Relaxed crystal structures

CdAl4As4Te (I-4), relaxed in r2SCAN+rVV10:
{"group": "I-4", "cell": {"a": 9.211, "c": 5.851}, "sites": [["Cd", "2a", 0, 0, 0], ["Te", "2c", 0, 0.5, 0.25], ["Al", "8g", 0.2125, 0.3929, 0.972], ["As", "8g", 0.2052, 0.8937, 0.2673]]}

CsCdAl2As3 (Ama2), relaxed in r2SCAN+rVV10:
{"group": "Ama2", "cell": {"a": 7.149, "b": 10.127, "c": 10.285}, "sites": [["Cs", "4b", 0.25, 0.7583, 0], ["Cd", "4b", 0.25, 0.1273, 0.1281], ["Al", "4b", 0.25, 0.3794, 0.8802], ["Al", "4a", 0, 0, 0.7428], ["As", "4b", 0.25, 0.1289, 0.8632], ["As", "4b", 0.25, 0.3886, 0.1202], ["As", "4a", 0, 0, 0.2698]]}

LiCdAl3As4 (P-43m), relaxed in r2SCAN+rVV10:
{"group": "P-43m", "cell": {"a": 5.83}, "sites": [["Cd", "1a", 0, 0, 0], ["Li", "1b", 0.5, 0.5, 0.5], ["Al", "3c", 0, 0.5, 0.5], ["As", "4e", 0.2567, 0.2567, 0.2567]]}

CdAl3SnAs5 (P1), relaxed in r2SCAN+rVV10:
{"group": "P1", "cell": {"a": 7.122, "b": 7.119, "c": 5.828, "alpha": 65.85, "beta": 65.78, "gamma": 80.3}, "sites": [["Cd", "1a", 0, 0, 0], ["Sn", "1a", 0.2078, 0.4077, 0.1823], ["Al", "1a", 0.4149, 0.8031, 0.3931], ["Al", "1a", 0.6046, 0.2015, 0.5917], ["Al", "1a", 0.8016, 0.6047, 0.7841], ["As", "1a", 0.325, 0.0919, 0.0408], ["As", "1a", 0.6895, 0.9002, 0.4694], ["As", "1a", 0.8892, 0.3125, 0.6389], ["As", "1a", 0.1044, 0.7045, 0.8088], ["As", "1a", 0.5205, 0.5071, 0.2427]]}

CdAl3SnAs5 (C222), relaxed in r2SCAN+rVV10:
{"group": "C222", "cell": {"a": 5.828, "b": 29.057, "c": 5.827}, "sites": [["Al", "2a", 0, 0, 0], ["Al", "2c", 0.5, 0, 0.5], ["Cd", "4h", 0, 0.0966, 0.5], ["Al", "4g", 0, 0.4055, 0], ["Sn", "4g", 0, 0.1975, 0], ["Al", "4h", 0, 0.303, 0.5], ["As", "8l", 0.2582, 0.047, 0.2421], ["As", "8l", 0.7262, 0.1478, 0.2485], ["As", "4k", 0.25, 0.25, 0.2788]]}

CdAl3PbAs5 (P1), relaxed in r2SCAN+rVV10:
{"group": "P1", "cell": {"a": 7.181, "b": 7.158, "c": 5.867, "alpha": 65.8, "beta": 65.81, "gamma": 80.47}, "sites": [["Cd", "1a", 0, 0, 0], ["Pb", "1a", 0.2085, 0.4104, 0.18], ["Al", "1a", 0.4189, 0.8062, 0.3878], ["Al", "1a", 0.6076, 0.203, 0.5896], ["Al", "1a", 0.8016, 0.6098, 0.7815], ["As", "1a", 0.3283, 0.0864, 0.0332], ["As", "1a", 0.6904, 0.9034, 0.4668], ["As", "1a", 0.8827, 0.313, 0.6509], ["As", "1a", 0.1046, 0.7158, 0.7936], ["As", "1a", 0.5303, 0.5109, 0.2429]]}

CdAl3SnAs5 (P21), relaxed in r2SCAN+rVV10:
{"group": "P2_1", "cell": {"a": 9.189, "b": 5.838, "c": 9.176, "beta": 90.12}, "sites": [["Cd", "2a", 0.7426, 0, 0.7369], ["Sn", "2a", 0.1546, -0.0106, 0.9443], ["Al", "2a", 0.5493, 0.0024, 0.1535], ["Al", "2a", 0.9449, -0.0086, 0.3595], ["Al", "2a", 0.3531, -0.0155, 0.549], ["As", "2a", 0.634, 0.2442, 0.9526], ["As", "2a", 0.0493, 0.2263, 0.1616], ["As", "2a", 0.4605, 0.2237, 0.3583], ["As", "2a", 0.8565, 0.2662, 0.5383], ["As", "2a", 0.2581, 0.2554, 0.7385]]}

CdAl2GeAs4 (I-4), relaxed in r2SCAN+rVV10:
{"group": "I-4", "cell": {"a": 5.744, "c": 11.525}, "sites": [["Cd", "2a", 0, 0, 0], ["Al", "2c", 0, 0.5, 0.25], ["Al", "2b", 0, 0, 0.5], ["Ge", "2d", 0, 0.5, 0.75], ["As", "8g", 0.2359, 0.2401, 0.629]]}

CdAl2SnAs4 (I-42m), relaxed in r2SCAN+rVV10:
{"group": "I-42m", "cell": {"a": 5.872, "c": 11.658}, "sites": [["Cd", "2a", 0, 0, 0], ["Sn", "2b", 0, 0, 0.5], ["Al", "4d", 0, 0.5, 0.25], ["As", "8i", 0.2513, 0.2513, 0.1354]]}
